Relaxed point defects in TeLi5As2In (I-4m2)

Each is one defect in a periodic cell, named by the atoms that it adds and removes. Nearby atoms may have rearranged, and its site needn't be the most stable one. Unless it was free, the lattice is the bulk crystal's, which may come from another functional.

One Te vacancy (As18In9Li45Te8), relaxed in r2SCAN+rVV10:
80
Lattice="13.1659 0 0 13.1659 13.1659 0 -6.5829 -6.5829 9.5072" pbc="T T T"
Te 13.166 4.344 0.006
Te 4.388 4.388 0
Te 8.778 4.388 0
Te 8.778 8.778 0
Te 13.166 8.822 0.006
Te 17.554 8.778 0
Li 13.166 2.01 1.456
Li 13.166 11.156 1.456
Li 4.394 2.198 1.592
Li 8.772 2.198 1.592
Li 8.778 6.583 1.598
Li 13.166 6.583 1.588
Li 17.554 6.583 1.598
Li 17.56 10.968 1.592
Li 21.938 10.968 1.592
Li 6.583 0 1.736
Li 6.583 4.392 1.737
Li 10.98 4.378 1.742
Li 15.352 4.378 1.742
Li 10.98 8.788 1.742
Li 15.352 8.788 1.742
Li 19.749 8.773 1.737
Li 2.227 0 1.777
Li 10.938 0 1.777
As -2.187 -2.186 3.171
As 2.187 -2.186 3.171
As 6.583 -2.192 3.181
As 2.187 2.186 3.171
As 6.583 2.192 3.181
As 10.979 2.186 3.171
As 6.583 6.583 3.19
As 10.97 6.583 3.186
As 15.362 6.583 3.186
In 0 -2.193 4.738
In 13.166 2.193 4.738
Li 6.583 4.388 4.746
Li 19.749 8.778 4.746
In 4.389 -2.194 4.754
In 8.777 -2.194 4.754
Li 2.195 0 4.761
Li 6.583 0 4.754
Li 10.971 0 4.761
In 4.389 2.194 4.754
In 8.777 2.194 4.754
Li 10.972 4.389 4.754
Li 15.36 4.389 4.754
In 8.776 6.583 4.769
In 13.166 6.583 4.754
In 17.555 6.583 4.769
Li 10.972 8.777 4.754
Li 15.36 8.777 4.754
As 0 0 6.317
As 4.391 0 6.327
As 8.775 0 6.327
As 4.397 4.396 6.336
As 8.769 4.396 6.336
As 13.166 4.387 6.321
As 8.769 8.77 6.336
As 13.166 8.779 6.321
As 17.563 8.77 6.336
Li 6.583 -4.356 7.731
Li 6.583 4.356 7.731
Li -2.205 -4.397 7.765
Li 2.205 -4.397 7.765
Li 2.191 0 7.771
Li 6.583 0 7.771
Li 10.975 0 7.771
Li 10.961 4.397 7.765
Li 15.371 4.397 7.765
Li 0 -2.195 7.909
Li 4.385 -2.189 7.915
Li 8.781 -2.189 7.915
Li 4.385 2.189 7.915
Li 8.781 2.189 7.915
Li 13.166 2.195 7.909
Li 13.166 6.583 7.919
Li 8.592 6.583 8.051
Li 17.739 6.583 8.051
Te 10.927 6.583 9.501
Te 15.405 6.583 9.501
